Relaxed structures: Im-3m Li(110) on P4/mbm V3B2(110)

14 cells of Li(110) on 5 of V3B2(110), with [1-12] along [1-11]; the film is strained by +2.5% and −1.2% in the plane and −1.1% along its normal. The learned potential PET-MAD placed the film on the substrate, for up to three pairs of terminations. DFT then relaxed up to 6 Å on each side of the interface, with the rest of the substrate held and the rest of the film rigid, and the same atoms of each slab alone.

The interface (B60Li70V90), relaxed in r2SCAN+rVV10:
220
Lattice="3.0025 8.0583 0 -12.0101 8.0583 0 0 0 35.84" pbc="T T F"
V -1.501 2.019 6.79
V -10.509 10.077 6.79
V -7.506 10.077 6.79
V -4.504 10.077 6.79
V -1.501 10.077 6.79
V -0.001 0.015 7.143
V -3.002 4.019 7.142
V 0.001 4.019 7.142
V -9.008 8.073 7.143
V -6.006 8.073 7.143
V -3.003 8.073 7.143
V -0.001 8.073 7.143
V -9.007 12.077 7.142
V -6.004 12.077 7.142
V -3.002 12.077 7.142
V -7.507 6.043 7.845
V -4.504 6.043 7.845
V -1.501 6.043 7.845
V 1.501 6.044 7.845
V -7.507 14.102 7.845
B -3.003 2.016 8.349
B -0.001 2.016 8.349
B -9.008 10.074 8.349
B -6.005 10.074 8.349
B -3.003 10.074 8.349
V -4.503 3.458 9.228
V -1.501 3.458 9.228
B -6.006 5.142 9.188
B -3.003 5.142 9.188
B -0.001 5.142 9.188
B -9.008 6.943 9.187
B -6.006 6.943 9.187
B -3.003 6.944 9.187
B -0.001 6.944 9.187
V -10.508 8.628 9.225
V -7.506 8.628 9.225
V -4.503 8.628 9.225
V -1.501 8.628 9.225
V 1.502 8.628 9.225
V -10.508 11.517 9.228
V -7.506 11.517 9.228
V -4.503 11.517 9.228
B -9.009 13.2 9.188
B -6.006 13.2 9.188
B -9.008 15.002 9.187
B -3.002 2.014 10.127
B 0 2.014 10.127
B -9.007 10.073 10.127
B -6.005 10.073 10.127
B -3.002 10.073 10.127
V -7.506 6.044 10.656
V -4.504 6.044 10.656
V -1.501 6.044 10.656
V 1.502 6.044 10.656
V -7.506 14.102 10.656
V -6.005 4.035 11.232
V -3.002 4.035 11.232
V 0 4.035 11.232
V -9.007 8.053 11.23
V -6.004 8.053 11.23
V -3.002 8.053 11.23
V 0.001 8.053 11.23
V -9.008 12.093 11.232
V -6.005 12.093 11.232
V -9.007 16.111 11.23
V -1.502 2.014 11.812
V -10.509 10.073 11.812
V -7.507 10.073 11.812
V -4.504 10.073 11.812
V -1.502 10.073 11.812
B -9.008 6.044 12.341
B -6.005 6.044 12.341
B -3.002 6.044 12.341
B 0 6.044 12.341
B -9.008 14.102 12.341
B 0.001 1.112 13.233
B -3.004 2.913 13.23
B 0.002 2.909 13.232
V -4.507 4.614 13.24
V -1.502 4.612 13.234
V 1.502 4.609 13.235
V -10.508 7.474 13.241
V -7.506 7.474 13.245
V -4.506 7.477 13.241
V -1.503 7.478 13.233
V 1.502 7.476 13.235
B -9.007 9.17 13.238
B -6.005 9.172 13.24
B -3.005 9.179 13.233
B -0.002 9.175 13.229
B -9.006 10.966 13.237
B -6.005 10.968 13.24
B -3.006 10.976 13.239
V -7.505 12.669 13.242
V -4.504 12.672 13.245
B -9.006 6.043 14.143
B -6.008 6.045 14.145
B -3.007 6.048 14.129
B 0.002 6.043 14.124
B -9.007 14.102 14.133
V -1.501 2.011 14.654
V -10.511 10.064 14.666
V -7.505 10.065 14.671
V -4.503 10.074 14.673
V -1.505 10.078 14.658
V -3.005 4.026 15.242
V 0 4.016 15.243
V -3.004 8.078 15.248
V 0 8.069 15.242
V -0.006 0.006 15.261
V -6.007 4.03 15.272
V -9.01 8.063 15.269
V -6.003 8.065 15.272
V -9.009 12.074 15.252
V -6.004 12.076 15.26
V -1.501 6.049 15.823
V 1.5 6.048 15.836
V -7.502 6.048 15.883
V -4.509 6.052 15.86
V -7.513 14.114 15.859
B -3.002 2.02 16.286
B -0.011 2.009 16.322
B -9.013 10.068 16.327
B -6 10.065 16.334
B -2.995 10.092 16.334
V -4.469 3.438 17.245
V -1.503 3.444 17.208
B -2.986 5.185 17.183
B -0.011 5.18 17.171
B -2.979 6.918 17.176
B -0.003 6.909 17.19
V -1.496 8.654 17.213
V 1.471 8.66 17.25
V -10.518 11.498 17.21
V -7.511 11.492 17.219
B -9.021 13.236 17.184
B -6.021 13.232 17.193
B -5.989 5.174 17.285
B -9.023 6.919 17.273
B -5.999 6.92 17.286
V -10.526 8.662 17.262
V -7.516 8.657 17.26
V -4.477 8.655 17.263
V -4.512 11.493 17.27
B -9.029 14.973 17.269
B -3.002 2.018 17.972
B -0.024 2.014 18.026
B -9.018 10.08 18.03
B -6.003 10.054 18.037
B -2.97 10.088 18.04
Li -7.597 5.926 18.73
Li 1.433 5.927 18.699
Li -1.489 6.034 18.71
Li -4.354 6.101 18.695
Li -7.54 13.983 18.709
Li -6.101 7.992 19.531
Li -9.082 8.222 19.547
Li 2.852 8.153 19.531
Li -5.753 4.022 19.552
Li -1.601 2.584 19.692
Li -1.378 9.5 19.73
Li -10.565 10.641 19.722
Li -7.441 10.636 19.739
Li -4.464 10.07 19.75
Li -3.05 4.669 21.673
Li -3.651 8.077 21.788
Li -7.399 13.194 21.793
Li -5.755 6.005 21.934
Li 1.909 6.087 21.939
Li -0.897 7.03 21.857
Li -0.074 3.759 22.05
Li -8.365 7.281 22.037
Li -4.808 11.951 21.958
Li -11.151 8.493 22.104
Li -6.345 9.416 22.163
Li 0.876 9.388 22.157
Li -2.131 10.629 22.205
Li -9.101 10.671 22.201
Li 0.321 2.008 24.387
Li -2.467 3.159 24.387
Li -5.255 4.31 24.387
Li -8.043 5.461 24.387
Li -0.537 5.461 24.387
Li -3.325 6.612 24.387
Li -6.113 7.764 24.387
Li 1.393 7.764 24.387
Li -8.901 8.915 24.387
Li -1.395 8.915 24.387
Li -4.183 10.066 24.387
Li -6.971 11.217 24.387
Li -9.759 12.368 24.387
Li -7.829 14.671 24.387
Li -2.039 1.434 26.781
Li -0.109 3.736 26.781
Li -2.897 4.887 26.781
Li -5.685 6.038 26.781
Li 1.822 6.039 26.781
Li -8.473 7.19 26.781
Li -0.966 7.19 26.781
Li -11.261 8.341 26.781
Li -3.754 8.341 26.781
Li -6.543 9.492 26.781
Li -9.331 10.643 26.781
Li -1.824 10.643 26.781
Li -4.612 11.794 26.781
Li -7.4 12.945 26.781
Li 0.315 2.01 29.122
Li -2.473 3.161 29.122
Li -5.261 4.312 29.122
Li -8.05 5.463 29.122
Li -0.543 5.463 29.122
Li -3.331 6.614 29.122
Li -6.119 7.766 29.122
Li 1.387 7.766 29.122
Li -8.907 8.917 29.122
Li -1.401 8.917 29.122
Li -4.189 10.068 29.122
Li -6.977 11.219 29.122
Li -9.765 12.37 29.122
Li -7.835 14.673 29.122

The strained slab of Im-3m Li(110) alone (Li70), relaxed in r2SCAN+rVV10:
70
Lattice="3.0025 8.0583 0 -12.0101 8.0583 0 0 0 23.04" pbc="T T F"
Li 0.278 2.019 6.788
Li -2.51 3.171 6.788
Li -5.298 4.322 6.788
Li -8.086 5.473 6.788
Li -0.58 5.473 6.788
Li -3.368 6.624 6.788
Li -6.156 7.775 6.788
Li 1.351 7.775 6.788
Li -8.944 8.927 6.788
Li -1.437 8.927 6.788
Li -4.225 10.078 6.788
Li -7.014 11.229 6.788
Li -9.802 12.38 6.788
Li -7.871 14.682 6.788
Li -2.074 1.443 9.128
Li -0.144 3.746 9.128
Li -2.932 4.897 9.128
Li -5.72 6.048 9.128
Li 1.786 6.048 9.128
Li -8.508 7.199 9.128
Li -1.002 7.199 9.128
Li -11.296 8.35 9.128
Li -3.79 8.35 9.128
Li -6.578 9.502 9.128
Li -9.366 10.653 9.128
Li -1.86 10.653 9.128
Li -4.648 11.804 9.128
Li -7.436 12.955 9.128
Li 0.285 2.017 11.517
Li -2.503 3.168 11.517
Li -5.291 4.319 11.517
Li -8.079 5.47 11.517
Li -0.573 5.47 11.517
Li -3.361 6.621 11.517
Li -6.149 7.773 11.517
Li 1.357 7.773 11.517
Li -8.937 8.924 11.517
Li -1.431 8.924 11.517
Li -4.219 10.075 11.517
Li -7.007 11.226 11.517
Li -9.795 12.377 11.517
Li -7.865 14.68 11.517
Li -2.074 1.443 13.911
Li -0.144 3.745 13.911
Li -2.932 4.896 13.911
Li -5.72 6.048 13.911
Li 1.786 6.048 13.911
Li -8.508 7.199 13.911
Li -1.002 7.199 13.911
Li -11.296 8.35 13.911
Li -3.79 8.35 13.911
Li -6.578 9.501 13.911
Li -9.366 10.652 13.911
Li -1.86 10.652 13.911
Li -4.648 11.803 13.911
Li -7.436 12.954 13.911
Li 0.279 2.019 16.252
Li -2.509 3.17 16.252
Li -5.297 4.321 16.252
Li -8.085 5.472 16.252
Li -0.579 5.472 16.252
Li -3.367 6.623 16.252
Li -6.155 7.775 16.252
Li 1.351 7.775 16.252
Li -8.943 8.926 16.252
Li -1.437 8.926 16.252
Li -4.225 10.077 16.252
Li -7.013 11.228 16.252
Li -9.801 12.379 16.252
Li -7.87 14.682 16.252

The interface (B60Li70V90), relaxed in r2SCAN+rVV10:
220
Lattice="3.0025 8.0583 0 -12.0101 8.0583 0 0 0 35.84" pbc="T T F"
B -3.001 2.015 6.542
B 0.002 2.015 6.542
B -9.006 10.074 6.542
B -6.003 10.074 6.542
B -3.001 10.074 6.542
V -4.505 3.427 7.212
V -1.502 3.428 7.212
V -10.508 8.664 7.212
V -7.505 8.664 7.212
V -4.503 8.664 7.212
V -1.5 8.664 7.212
V 1.502 8.664 7.212
V -10.51 11.486 7.212
V -7.507 11.486 7.212
V -4.505 11.486 7.212
B -6.004 5.157 7.37
B -3.002 5.157 7.37
B 0.001 5.157 7.37
B -9.007 6.932 7.369
B -6.004 6.932 7.369
B -3.002 6.932 7.369
B 0.001 6.932 7.369
B -9.007 13.215 7.37
B -6.004 13.215 7.37
B -9.007 14.99 7.369
B -3.003 2.015 8.223
B -0.001 2.015 8.223
B -9.008 10.073 8.223
B -6.006 10.073 8.223
B -3.003 10.073 8.223
V -7.505 6.044 8.632
V -4.503 6.044 8.632
V -1.5 6.044 8.632
V 1.502 6.044 8.632
V -7.505 14.102 8.632
V 0 0.011 9.272
V -3.003 4.018 9.274
V 0 4.018 9.274
V -9.008 8.07 9.272
V -6.005 8.07 9.272
V -3.002 8.07 9.272
V 0 8.07 9.272
V -9.008 12.076 9.274
V -6.005 12.076 9.274
V -3.003 12.076 9.274
V -1.502 2.014 9.864
V -10.509 10.072 9.864
V -7.506 10.072 9.864
V -4.504 10.072 9.864
V -1.502 10.072 9.864
B -9.007 6.044 10.38
B -6.005 6.044 10.38
B -3.002 6.045 10.38
B 0 6.045 10.38
B -9.007 14.103 10.38
B -0.001 1.115 11.287
B -3.003 2.913 11.287
B 0 2.913 11.287
V -4.503 4.608 11.284
V -1.501 4.608 11.284
V 1.502 4.608 11.284
V -10.509 7.48 11.285
V -7.507 7.48 11.285
V -4.504 7.48 11.285
V -1.502 7.48 11.285
V 1.501 7.48 11.285
B -9.009 9.173 11.287
B -6.006 9.173 11.287
B -3.003 9.173 11.287
B -0.001 9.173 11.287
B -9.008 10.971 11.287
B -6.006 10.971 11.287
B -3.003 10.971 11.287
V -7.506 12.666 11.284
V -4.503 12.666 11.284
B -9.008 6.044 12.169
B -6.005 6.044 12.169
B -3.002 6.044 12.169
B 0 6.044 12.169
B -9.008 14.102 12.169
V -1.503 2.015 12.707
V -10.508 10.073 12.707
V -7.505 10.074 12.711
V -4.504 10.073 12.713
V -1.503 10.072 12.712
V -6.004 4.037 13.307
V -3.006 4.036 13.301
V 0 4.037 13.294
V -3.007 8.049 13.303
V -0.004 8.05 13.296
V -9.004 8.052 13.301
V -6.006 8.051 13.307
V -9.005 12.097 13.295
V -6 12.098 13.302
V -9.008 16.109 13.294
V -7.502 6.047 13.881
V -4.508 6.042 13.882
V -1.506 6.04 13.873
V 1.501 6.044 13.868
V -7.503 14.106 13.872
B 0 2.015 14.383
B -9.005 10.08 14.392
B -6.003 10.076 14.397
B -3.003 10.071 14.398
B -0.002 10.067 14.393
V -4.502 3.447 15.306
V -1.504 3.45 15.292
B -3.01 5.14 15.348
B 0.003 5.143 15.325
B -9.001 6.949 15.345
B -3.011 6.941 15.345
B 0.006 6.942 15.327
V -10.505 8.638 15.289
V -7.506 8.641 15.304
V -4.509 8.633 15.302
V -1.504 8.626 15.292
V 1.504 8.632 15.28
V -10.512 11.514 15.28
V -7.503 11.521 15.289
V -4.497 11.515 15.3
B -9.014 13.204 15.327
B -5.997 13.207 15.342
B -9.012 15.003 15.324
B -6.006 5.146 15.361
B -6.004 6.944 15.361
B 0.002 2.015 16.148
B -9.011 10.089 16.159
B -6.005 10.083 16.166
B -2.999 10.065 16.169
B 0.006 10.058 16.163
V -4.499 6.035 16.714
V -1.495 6.039 16.657
V 1.5 6.041 16.684
V -7.515 6.056 16.709
V -7.515 14.108 16.656
V -0.049 3.992 17.347
V -11.962 8.093 17.343
V -2.969 3.968 17.394
V -0.001 8.046 17.37
V -9.044 8.122 17.39
V -6.028 8.123 17.391
V -2.985 8.09 17.387
V -2.986 12.027 17.387
V -9.007 12.102 17.378
V -6.02 12.06 17.384
V -1.485 1.921 17.714
V -1.481 10.043 17.731
V -7.522 10.112 17.722
V -4.503 10.074 17.717
V -10.513 10.161 17.712
Li -1.745 6.138 19.427
Li -7.282 14.011 19.425
Li -7.312 5.261 19.538
Li -4.713 6.892 19.561
Li 1.942 7.073 19.571
Li 0.905 4.672 19.729
Li -4.364 3.926 19.924
Li -7.761 8.221 19.947
Li -1.39 3.026 20.111
Li -0.269 8.794 20.073
Li -10.997 9.108 20.097
Li -3.119 9.46 20.091
Li -5.887 10.716 20.084
Li -8.754 11.282 20.076
Li 0.103 6.55 22.242
Li -9.182 13.559 22.243
Li -2.582 7.714 22.32
Li -5.45 8.798 22.285
Li -3.619 11.377 22.288
Li -6.475 12.448 22.317
Li -1.039 0.802 22.351
Li 0.911 3.176 22.385
Li -1.916 4.466 22.407
Li -4.632 5.565 22.385
Li -7.411 6.535 22.385
Li -10.148 7.641 22.359
Li -8.269 9.968 22.502
Li -0.814 10.21 22.467
Li -1.429 2.593 24.726
Li -4.218 3.744 24.726
Li -7.006 4.895 24.726
Li 0.501 4.895 24.726
Li -2.287 6.047 24.726
Li -5.075 7.198 24.726
Li 2.431 7.198 24.726
Li -7.863 8.349 24.726
Li -0.357 8.349 24.726
Li -10.652 9.5 24.726
Li -3.145 9.5 24.726
Li -5.933 10.651 24.726
Li -8.721 11.803 24.726
Li -6.791 14.105 24.726
Li -1.001 0.868 27.12
Li 0.929 3.17 27.12
Li -1.859 4.321 27.12
Li -4.647 5.473 27.12
Li -7.435 6.624 27.12
Li 0.071 6.624 27.12
Li -10.223 7.775 27.12
Li -2.717 7.775 27.12
Li -5.505 8.926 27.12
Li -8.293 10.077 27.12
Li -0.786 10.077 27.12
Li -3.575 11.229 27.12
Li -6.363 12.38 27.12
Li -9.151 13.531 27.12
Li -1.435 2.595 29.46
Li -4.224 3.746 29.46
Li -7.012 4.897 29.46
Li 0.495 4.897 29.46
Li -2.293 6.049 29.46
Li -5.081 7.2 29.46
Li 2.425 7.2 29.46
Li -7.869 8.351 29.46
Li -0.363 8.351 29.46
Li -10.658 9.502 29.46
Li -3.151 9.502 29.46
Li -5.939 10.653 29.46
Li -8.727 11.805 29.46
Li -6.797 14.107 29.46
